Relaxed structures from a DFT study of Os on Rh's site at the intrinsic stacking fault on (111) in Rh (Fm-3m)

They can include metastable forms and reference structures, such as a clean host or a free molecule. Learned potentials proposed many of the starting structures, and made any amorphous part.

A guest at one site (OsRh131), relaxed in r2SCAN:
132
Lattice="8.0634 -4.6554 0 0 9.3109 0 0 0 24.1441" pbc="T T T"
Rh 4.032 -2.327 -0.002
Rh 0 0 0
Rh 2.688 0 0
Rh 5.375 0 -0.002
Rh 1.344 2.328 0
Rh 6.72 2.328 -0.002
Rh 0 4.655 -0.002
Rh 2.688 4.655 -0.002
Rh 5.376 4.655 -0.002
Rh 5.376 -3.104 2.191
Rh 1.344 -0.775 2.194
Rh 4.034 -0.777 2.195
Rh 6.72 -0.776 2.191
Rh 0 1.552 2.194
Rh 2.687 1.552 2.194
Rh 5.375 1.552 2.191
Rh 1.344 3.882 2.195
Rh 4.031 3.879 2.191
Rh 6.718 3.878 2.195
Rh 0 6.208 2.191
Rh 2.688 6.208 2.191
Rh 6.72 -3.879 4.388
Rh 2.687 -1.551 4.388
Rh 5.374 -1.551 4.383
Rh 1.344 0.776 4.391
Rh 4.031 0.777 4.388
Rh 6.72 0.776 4.387
Rh 0 3.102 4.388
Rh 2.688 3.102 4.388
Rh 5.378 3.105 4.383
Rh 1.344 5.429 4.383
Rh 4.032 5.431 4.387
Rh 0.001 7.759 4.388
Rh 4.031 -2.327 6.585
Rh 6.715 -2.325 6.575
Rh 0.001 0 6.59
Rh 2.687 0 6.59
Rh 5.375 0.001 6.585
Rh 1.344 2.327 6.59
Rh 4.036 2.33 6.575
Rh 6.721 2.328 6.585
Rh 0 4.654 6.585
Rh 2.688 4.654 6.585
Rh 5.377 4.656 6.585
Rh 1.344 6.978 6.575
Rh 5.378 -3.104 8.776
Rh 1.344 -0.76 8.803
Rh 4.043 -0.782 8.772
Rh 6.721 -0.778 8.776
Rh 0.014 1.544 8.803
Rh 2.674 1.544 8.803
Rh 5.373 1.551 8.776
Rh 1.344 3.892 8.772
Rh 4.03 3.878 8.776
Rh 6.709 3.873 8.772
Rh 0.001 6.209 8.776
Rh 2.687 6.209 8.776
Rh 6.733 -3.883 10.966
Rh 5.378 -1.553 10.965
Rh 2.684 -1.538 10.966
Os 1.344 0.776 10.979
Rh 4.018 0.773 10.966
Rh 6.72 0.776 10.967
Rh 0.01 3.093 10.966
Rh 2.678 3.093 10.966
Rh 5.373 3.102 10.965
Rh 1.344 5.435 10.965
Rh 4.032 5.431 10.967
Rh 0.004 7.773 10.966
Rh 1.344 -0.773 13.15
Rh 0.002 1.551 13.15
Rh 2.686 1.551 13.15
Rh 4.041 -0.781 13.182
Rh 6.721 -0.776 13.174
Rh 5.375 1.55 13.174
Rh 8.063 1.553 13.174
Rh 1.344 3.89 13.182
Rh 4.03 3.88 13.174
Rh 6.71 3.874 13.182
Rh 2.689 6.208 13.174
Rh 5.376 6.206 13.174
Rh 6.722 -3.882 15.362
Rh 5.379 -1.554 15.367
Rh 2.689 -1.548 15.362
Rh 1.344 0.776 15.367
Rh 4.029 0.773 15.362
Rh 6.72 0.776 15.365
Rh 0.003 3.103 15.362
Rh 2.684 3.103 15.362
Rh 5.372 3.101 15.367
Rh 1.344 5.436 15.367
Rh 4.032 5.431 15.365
Rh -0.001 7.763 15.362
Rh 4.033 -2.328 17.558
Rh 6.72 -2.328 17.555
Rh -0.001 0 17.555
Rh 2.688 0 17.555
Rh 5.377 0 17.558
Rh 1.344 2.329 17.555
Rh 4.031 2.327 17.555
Rh 6.719 2.327 17.558
Rh 0 4.657 17.558
Rh 2.688 4.657 17.558
Rh 5.375 4.655 17.558
Rh 1.344 6.984 17.555
Rh 5.375 -3.103 19.753
Rh 1.344 -0.775 19.753
Rh 4.031 -0.776 19.754
Rh 6.719 -0.776 19.753
Rh 0 1.552 19.753
Rh 2.687 1.552 19.753
Rh 5.376 1.552 19.753
Rh 1.344 3.879 19.754
Rh 4.032 3.88 19.753
Rh 6.72 3.88 19.754
Rh 0 6.207 19.753
Rh 2.688 6.207 19.753
Rh 6.72 -3.879 21.948
Rh 2.687 -1.552 21.948
Rh 5.376 -1.552 21.949
Rh 1.344 0.776 21.947
Rh 4.032 0.776 21.948
Rh 6.72 0.776 21.949
Rh 0 3.103 21.948
Rh 2.688 3.103 21.948
Rh 5.376 3.104 21.949
Rh 1.344 5.431 21.949
Rh 4.032 5.431 21.949
Rh 0 7.759 21.948
Rh 6.72 -2.328 24.142
Rh 4.031 2.327 24.142
Rh 1.344 6.984 24.142

A guest at one site (OsRh131), relaxed in r2SCAN:
132
Lattice="8.0634 -4.6554 0 0 9.3109 0 0 0 24.1441" pbc="T T T"
Rh 2.688 0.001 -0.001
Rh 5.377 -0.001 0.001
Rh 1.344 2.327 -0.001
Rh 4.031 2.327 -0.001
Rh 2.688 4.657 0.001
Rh 8.062 4.655 0.001
Rh 5.376 -3.104 2.192
Rh 1.345 -0.776 2.192
Rh 4.031 -0.776 2.192
Rh 6.718 -0.775 2.189
Rh 0.001 1.552 2.192
Rh 2.688 1.552 2.195
Rh 5.375 1.552 2.192
Rh 1.344 3.879 2.192
Rh 4.032 3.879 2.192
Rh 6.721 3.88 2.189
Rh 0 6.207 2.192
Rh 2.688 6.205 2.189
Rh 6.721 -3.879 4.387
Rh 5.374 -1.551 4.387
Rh 8.059 -1.549 4.378
Rh 1.345 0.777 4.391
Rh 4.03 0.777 4.391
Rh 6.718 0.777 4.387
Rh 2.688 3.102 4.391
Rh 5.38 3.106 4.378
Rh 1.344 5.43 4.387
Rh 4.032 5.43 4.387
Rh 0.001 7.76 4.387
Rh 2.688 7.754 4.378
Rh 4.032 -2.327 6.586
Rh 6.72 -2.328 6.586
Rh 2.688 0.012 6.601
Rh 5.385 -0.005 6.579
Rh 1.355 2.322 6.601
Rh 4.021 2.322 6.601
Rh 6.719 2.327 6.586
Rh 0 4.655 6.586
Rh 2.688 4.666 6.579
Rh 5.375 4.655 6.586
Rh 8.054 4.65 6.579
Rh 1.344 6.984 6.586
Rh 5.376 -3.104 8.778
Rh 1.355 -0.758 8.776
Rh 4.021 -0.758 8.776
Rh 6.72 -0.776 8.775
Rh 0.021 1.552 8.776
Os 2.688 1.552 8.792
Rh 5.354 1.552 8.776
Rh 1.354 3.861 8.776
Rh 4.022 3.861 8.776
Rh 6.719 3.879 8.775
Rh 0 6.207 8.778
Rh 2.688 6.207 8.775
Rh 6.719 -3.879 10.963
Rh 5.376 -1.552 10.963
Rh 8.056 -1.548 10.974
Rh 1.343 0.776 10.951
Rh 4.032 0.776 10.951
Rh 6.72 0.776 10.963
Rh 2.688 3.104 10.951
Rh 5.383 3.108 10.974
Rh 1.344 5.432 10.963
Rh 4.032 5.432 10.963
Rh 0 7.759 10.963
Rh 2.688 7.751 10.974
Rh 5.376 -3.104 13.174
Rh 1.345 -0.777 13.175
Rh 4.031 -0.777 13.175
Rh 6.719 -0.775 13.177
Rh 0 1.553 13.175
Rh 2.688 1.552 13.177
Rh 5.376 1.553 13.175
Rh 1.343 3.879 13.175
Rh 4.033 3.879 13.175
Rh 6.72 3.88 13.177
Rh 0 6.207 13.174
Rh 2.688 6.206 13.177
Rh 6.72 -3.879 15.364
Rh 2.688 -1.552 15.368
Rh 5.375 -1.551 15.364
Rh 1.344 0.776 15.363
Rh 4.031 0.776 15.363
Rh 6.719 0.777 15.364
Rh 0 3.104 15.368
Rh 2.688 3.103 15.363
Rh 5.376 3.104 15.368
Rh 1.344 5.43 15.364
Rh 4.032 5.43 15.364
Rh 0.001 7.76 15.364
Rh 4.032 -2.328 17.556
Rh 6.719 -2.328 17.556
Rh 0 0 17.556
Rh 2.688 0 17.557
Rh 5.375 0 17.556
Rh 1.344 2.328 17.557
Rh 4.032 2.328 17.557
Rh 6.72 2.328 17.556
Rh 0 4.656 17.556
Rh 2.688 4.655 17.556
Rh 5.376 4.656 17.556
Rh 1.344 6.983 17.556
Rh 5.376 -3.104 19.753
Rh 1.344 -0.776 19.754
Rh 4.032 -0.776 19.754
Rh 6.72 -0.776 19.754
Rh 0 1.552 19.754
Rh 2.688 1.552 19.753
Rh 5.375 1.552 19.754
Rh 1.344 3.879 19.754
Rh 4.032 3.879 19.754
Rh 6.72 3.88 19.754
Rh 0 6.207 19.753
Rh 2.688 6.207 19.754
Rh 6.72 -3.88 21.948
Rh 2.688 -1.551 21.948
Rh 5.376 -1.552 21.948
Rh 1.344 0.776 21.949
Rh 4.032 0.776 21.949
Rh 6.719 0.776 21.948
Rh 0.001 3.103 21.948
Rh 2.688 3.104 21.949
Rh 5.375 3.103 21.948
Rh 1.344 5.431 21.948
Rh 4.032 5.431 21.948
Rh 0 7.759 21.948
Rh 4.032 -2.328 24.141
Rh 6.719 -2.328 24.141
Rh 6.72 2.328 24.141
Rh 0 4.655 24.141
Rh 5.376 4.655 24.141
Rh 1.344 6.983 24.141

A guest at one site (OsRh131), relaxed in r2SCAN:
132
Lattice="8.0634 -4.6554 0 0 9.3109 0 0 0 24.1441" pbc="T T T"
Rh 6.719 -2.328 -0.002
Rh 0 0 0
Rh 2.687 0.001 -0.002
Rh 5.376 0 -0.001
Rh 1.344 2.327 -0.002
Rh 6.72 2.328 -0.002
Rh 2.688 4.655 -0.001
Rh 5.376 4.656 -0.002
Rh 1.343 6.983 -0.002
Rh 5.371 -3.101 2.184
Rh 1.343 -0.775 2.195
Rh 4.031 -0.775 2.193
Rh 6.72 -0.777 2.193
Rh 0 1.55 2.195
Rh 2.693 1.555 2.184
Rh 5.377 1.552 2.193
Rh 1.344 3.878 2.193
Rh 4.033 3.88 2.193
Rh 6.721 3.88 2.195
Rh 0 6.202 2.184
Rh 2.687 6.208 2.193
Rh 6.729 -3.885 4.402
Rh 2.697 -1.557 4.381
Rh 5.376 -1.553 4.388
Rh 1.334 0.77 4.402
Rh 4.031 0.776 4.388
Rh 6.72 0.777 4.388
Rh 0 3.114 4.381
Rh 2.687 3.103 4.388
Rh 5.367 3.098 4.381
Rh 1.343 5.432 4.388
Rh 4.033 5.431 4.388
Rh 0 7.77 4.402
Rh 4.031 -2.327 6.584
Rh 6.729 -2.344 6.584
Os 0 0 6.584
Rh 2.669 0 6.584
Rh 5.376 0 6.584
Rh 1.335 2.311 6.584
Rh 4.032 2.328 6.584
Rh 6.729 2.344 6.584
Rh 0 4.655 6.584
Rh 2.688 4.655 6.584
Rh 5.395 4.656 6.584
Rh 1.334 7 6.584
Rh 5.367 -3.098 8.781
Rh 1.332 -0.769 8.759
Rh 4.03 -0.775 8.774
Rh 6.719 -0.778 8.774
Rh 0 1.538 8.759
Rh 2.697 1.557 8.781
Rh 5.377 1.553 8.774
Rh 1.344 3.878 8.774
Rh 4.033 3.88 8.774
Rh 6.731 3.886 8.759
Rh 0 6.197 8.781
Rh 2.686 6.208 8.774
Rh 6.722 -3.881 10.961
Rh 2.692 -1.554 10.974
Rh 5.376 -1.552 10.966
Rh 1.342 0.775 10.961
Rh 4.031 0.776 10.966
Rh 6.72 0.776 10.966
Rh 0 3.109 10.974
Rh 2.687 3.103 10.966
Rh 5.371 3.101 10.974
Rh 1.344 5.432 10.966
Rh 4.032 5.431 10.966
Rh 0 7.761 10.961
Rh 5.375 -3.103 13.176
Rh 1.344 -0.776 13.173
Rh 4.032 -0.776 13.178
Rh 6.719 -0.776 13.178
Rh 0 1.552 13.173
Rh 2.689 1.552 13.176
Rh 5.376 1.552 13.178
Rh 1.344 3.879 13.178
Rh 4.032 3.88 13.178
Rh 6.719 3.879 13.173
Rh 0 6.206 13.176
Rh 2.688 6.207 13.178
Rh 6.72 -3.88 15.364
Rh 2.688 -1.552 15.366
Rh 5.375 -1.552 15.366
Rh 1.343 0.775 15.364
Rh 4.032 0.776 15.366
Rh 6.72 0.776 15.366
Rh 0 3.103 15.366
Rh 2.688 3.104 15.366
Rh 5.376 3.104 15.366
Rh 1.344 5.431 15.366
Rh 4.032 5.432 15.366
Rh 0 7.76 15.364
Rh 4.032 -2.328 17.557
Rh 6.72 -2.328 17.558
Rh 0 0 17.556
Rh 2.687 0 17.558
Rh 5.376 0 17.557
Rh 1.344 2.327 17.558
Rh 4.032 2.328 17.557
Rh 6.72 2.328 17.558
Rh 0 4.656 17.557
Rh 2.688 4.655 17.557
Rh 5.376 4.656 17.558
Rh 1.344 6.984 17.558
Rh 5.376 -3.104 19.753
Rh 1.344 -0.776 19.755
Rh 4.032 -0.776 19.754
Rh 6.72 -0.776 19.754
Rh 0 1.552 19.755
Rh 2.688 1.552 19.753
Rh 5.376 1.552 19.754
Rh 1.344 3.88 19.754
Rh 4.032 3.879 19.754
Rh 6.72 3.88 19.755
Rh 0 6.207 19.753
Rh 2.688 6.207 19.754
Rh 6.72 -3.88 21.949
Rh 5.375 -1.552 21.947
Rh 1.343 0.776 21.949
Rh 4.032 0.776 21.947
Rh 6.72 0.776 21.947
Rh 2.688 3.103 21.947
Rh 1.344 5.431 21.947
Rh 4.032 5.432 21.947
Rh 0 7.76 21.949
Rh 2.689 -1.553 21.951
Rh 0 3.105 21.951
Rh 5.374 3.103 21.951
Rh 4.03 -2.327 24.139
Rh 4.034 2.329 24.139
Rh 0 4.653 24.139

A guest at one site (OsRh131), relaxed in r2SCAN:
132
Lattice="8.0634 -4.6554 0 0 9.3109 0 0 0 24.1441" pbc="T T T"
Rh 4.031 -2.326 0
Rh 6.721 -2.328 0
Rh 2.688 0.011 0.014
Rh 1.353 2.322 0.014
Rh 4.022 2.322 0.014
Rh 6.718 2.327 0
Rh 0.001 4.654 0
Rh 5.375 4.654 0
Rh 1.344 6.984 0
Rh 5.376 -3.104 2.192
Rh 1.354 -0.759 2.192
Rh 4.022 -0.759 2.192
Rh 6.72 -0.776 2.193
Rh 0.019 1.552 2.192
Os 2.688 1.552 2.192
Rh 5.356 1.552 2.192
Rh 1.354 3.863 2.192
Rh 4.022 3.863 2.192
Rh 6.719 3.879 2.193
Rh 0 6.207 2.192
Rh 2.688 6.207 2.193
Rh 6.721 -3.879 4.386
Rh 5.375 -1.551 4.386
Rh 8.054 -1.547 4.392
Rh 1.354 0.782 4.371
Rh 4.022 0.782 4.371
Rh 6.719 0.776 4.386
Rh 2.688 3.092 4.371
Rh 5.385 3.109 4.392
Rh 1.344 5.43 4.386
Rh 4.031 5.43 4.386
Rh 2.688 7.749 4.392
Rh 0.001 7.76 4.386
Rh 4.031 -2.326 6.584
Rh 6.721 -2.328 6.584
Rh 2.688 0.001 6.58
Rh 5.381 -0.003 6.593
Rh 1.345 2.327 6.58
Rh 4.03 2.327 6.58
Rh 6.718 2.327 6.584
Rh 0.001 4.655 6.584
Rh 2.688 4.661 6.593
Rh 5.375 4.655 6.584
Rh 8.058 4.652 6.593
Rh 1.344 6.984 6.584
Rh 5.376 -3.104 8.775
Rh 1.344 -0.775 8.776
Rh 4.032 -0.775 8.776
Rh 6.722 -0.777 8.78
Rh 0.001 1.551 8.776
Rh 2.688 1.552 8.773
Rh 5.375 1.551 8.776
Rh 1.345 3.879 8.776
Rh 4.031 3.879 8.776
Rh 6.717 3.878 8.78
Rh 0 6.207 8.775
Rh 2.688 6.21 8.78
Rh 6.72 -3.88 10.967
Rh 5.375 -1.551 10.967
Rh 8.062 -1.551 10.963
Rh 1.345 0.776 10.964
Rh 4.031 0.776 10.964
Rh 6.719 0.776 10.967
Rh 2.688 3.103 10.964
Rh 5.377 3.104 10.963
Rh 1.344 5.431 10.967
Rh 4.032 5.431 10.967
Rh 0 7.759 10.967
Rh 2.688 7.757 10.963
Rh 5.376 -3.104 13.176
Rh 1.344 -0.776 13.175
Rh 4.032 -0.776 13.175
Rh 6.719 -0.776 13.176
Rh 0 1.552 13.175
Rh 2.688 1.552 13.173
Rh 5.375 1.552 13.175
Rh 1.344 3.879 13.175
Rh 4.032 3.879 13.175
Rh 6.72 3.88 13.176
Rh 0 6.207 13.176
Rh 2.688 6.207 13.176
Rh 6.72 -3.879 15.365
Rh 2.688 -1.551 15.365
Rh 5.376 -1.552 15.365
Rh 1.344 0.776 15.365
Rh 4.032 0.776 15.365
Rh 6.719 0.776 15.365
Rh 0.001 3.103 15.365
Rh 2.688 3.104 15.365
Rh 5.375 3.103 15.365
Rh 1.344 5.431 15.365
Rh 4.032 5.431 15.365
Rh 0 7.759 15.365
Rh 4.031 -2.328 17.555
Rh 6.72 -2.327 17.555
Rh 2.688 0.001 17.557
Rh 5.377 -0.001 17.559
Rh 1.344 2.327 17.557
Rh 4.031 2.327 17.557
Rh 6.72 2.328 17.555
Rh 0 4.655 17.555
Rh 2.688 4.657 17.559
Rh 5.376 4.655 17.555
Rh 8.062 4.655 17.559
Rh 1.344 6.983 17.555
Rh 5.376 -3.104 19.754
Rh 1.345 -0.776 19.754
Rh 4.031 -0.776 19.754
Rh 6.718 -0.775 19.75
Rh 0 1.552 19.754
Rh 2.688 1.552 19.757
Rh 5.375 1.552 19.754
Rh 1.344 3.879 19.754
Rh 4.032 3.879 19.754
Rh 6.721 3.881 19.75
Rh 0 6.207 19.754
Rh 2.688 6.205 19.75
Rh 6.721 -3.879 21.949
Rh 5.375 -1.551 21.949
Rh 8.059 -1.549 21.94
Rh 6.719 0.776 21.949
Rh 5.38 3.106 21.94
Rh 1.344 5.43 21.949
Rh 4.031 5.43 21.949
Rh 0.001 7.76 21.949
Rh 2.688 7.754 21.94
Rh 1.345 0.777 21.952
Rh 4.03 0.777 21.952
Rh 2.688 3.102 21.952
Rh 5.385 -0.005 24.138
Rh 2.688 4.666 24.138
Rh 8.054 4.65 24.138

A guest at one site (OsRh131), relaxed in r2SCAN:
132
Lattice="8.0634 -4.6554 0 0 9.3109 0 0 0 24.1441" pbc="T T T"
Rh 4.032 -2.328 -0.002
Rh 6.729 -2.344 -0.002
Os 0 0 -0.002
Rh 2.669 0 -0.002
Rh 5.376 0 -0.002
Rh 1.334 2.311 -0.002
Rh 4.032 2.328 -0.002
Rh 6.729 2.344 -0.002
Rh 0 4.655 -0.002
Rh 2.688 4.655 -0.002
Rh 5.395 4.655 -0.002
Rh 1.334 7 -0.002
Rh 5.367 -3.098 2.197
Rh 1.334 -0.77 2.176
Rh 4.031 -0.776 2.191
Rh 6.72 -0.777 2.191
Rh 0 1.541 2.176
Rh 2.697 1.557 2.197
Rh 5.376 1.553 2.191
Rh 1.343 3.878 2.191
Rh 4.033 3.88 2.191
Rh 6.729 3.885 2.176
Rh 0 6.197 2.197
Rh 2.687 6.208 2.191
Rh 6.721 -3.88 4.383
Rh 2.693 -1.555 4.395
Rh 5.377 -1.553 4.386
Rh 1.343 0.775 4.383
Rh 4.031 0.775 4.386
Rh 6.72 0.777 4.386
Rh 0 3.11 4.395
Rh 2.687 3.103 4.386
Rh 5.371 3.101 4.395
Rh 1.344 5.433 4.386
Rh 4.033 5.431 4.386
Rh 0 7.761 4.383
Rh 4.033 -2.329 6.588
Rh 6.72 -2.328 6.584
Rh 0 0 6.581
Rh 2.687 -0.001 6.584
Rh 5.376 0 6.584
Rh 1.343 2.328 6.584
Rh 4.03 2.327 6.588
Rh 6.719 2.328 6.584
Rh 0 4.657 6.588
Rh 2.688 4.655 6.584
Rh 5.376 4.655 6.584
Rh 1.344 6.984 6.584
Rh 5.375 -3.103 8.774
Rh 1.343 -0.776 8.775
Rh 4.032 -0.776 8.778
Rh 6.72 -0.776 8.778
Rh 0 1.551 8.775
Rh 2.689 1.552 8.774
Rh 5.375 1.552 8.778
Rh 1.344 3.88 8.778
Rh 4.032 3.879 8.778
Rh 6.72 3.88 8.775
Rh 0 6.206 8.774
Rh 2.688 6.207 8.778
Rh 6.72 -3.88 10.964
Rh 2.687 -1.551 10.966
Rh 5.376 -1.552 10.966
Rh 1.344 0.776 10.964
Rh 4.032 0.776 10.966
Rh 6.72 0.776 10.966
Rh 0 3.103 10.966
Rh 2.688 3.103 10.966
Rh 5.377 3.104 10.966
Rh 1.344 5.431 10.966
Rh 4.032 5.432 10.966
Rh 0 7.759 10.964
Rh 5.377 -3.104 13.174
Rh 1.344 -0.776 13.176
Rh 4.032 -0.776 13.175
Rh 6.72 -0.776 13.175
Rh 0 1.551 13.176
Rh 2.687 1.551 13.174
Rh 5.376 1.552 13.175
Rh 1.344 3.879 13.175
Rh 4.032 3.879 13.175
Rh 6.72 3.88 13.176
Rh 0 6.208 13.174
Rh 2.688 6.207 13.175
Rh 6.72 -3.88 15.366
Rh 2.689 -1.552 15.367
Rh 5.375 -1.552 15.363
Rh 1.343 0.776 15.366
Rh 4.032 0.776 15.363
Rh 6.72 0.776 15.363
Rh 0 3.105 15.367
Rh 2.688 3.104 15.363
Rh 5.375 3.103 15.367
Rh 1.344 5.431 15.363
Rh 4.032 5.431 15.363
Rh 0 7.76 15.366
Rh 4.03 -2.327 17.553
Rh 6.719 -2.328 17.557
Rh 0 0 17.56
Rh 2.687 0.001 17.557
Rh 5.376 0 17.557
Rh 1.344 2.327 17.557
Rh 4.033 2.329 17.553
Rh 6.72 2.328 17.557
Rh 0 4.654 17.553
Rh 2.688 4.655 17.557
Rh 5.376 4.656 17.557
Rh 1.343 6.983 17.557
Rh 5.371 -3.101 19.746
Rh 2.693 1.555 19.746
Rh 0 6.201 19.746
Rh 1.343 -0.775 19.758
Rh 4.031 -0.775 19.754
Rh 6.72 -0.777 19.754
Rh 0 1.55 19.758
Rh 5.377 1.553 19.754
Rh 1.344 3.878 19.754
Rh 4.033 3.88 19.754
Rh 6.721 3.88 19.758
Rh 2.687 6.208 19.754
Rh 2.697 -1.557 21.943
Rh 5.376 -1.553 21.95
Rh 4.031 0.776 21.95
Rh 6.72 0.777 21.95
Rh 0 3.114 21.943
Rh 2.687 3.103 21.95
Rh 5.367 3.098 21.943
Rh 1.343 5.432 21.95
Rh 4.033 5.431 21.95
Rh 6.729 -3.885 21.965
Rh 1.334 0.77 21.965
Rh 0 7.77 21.965
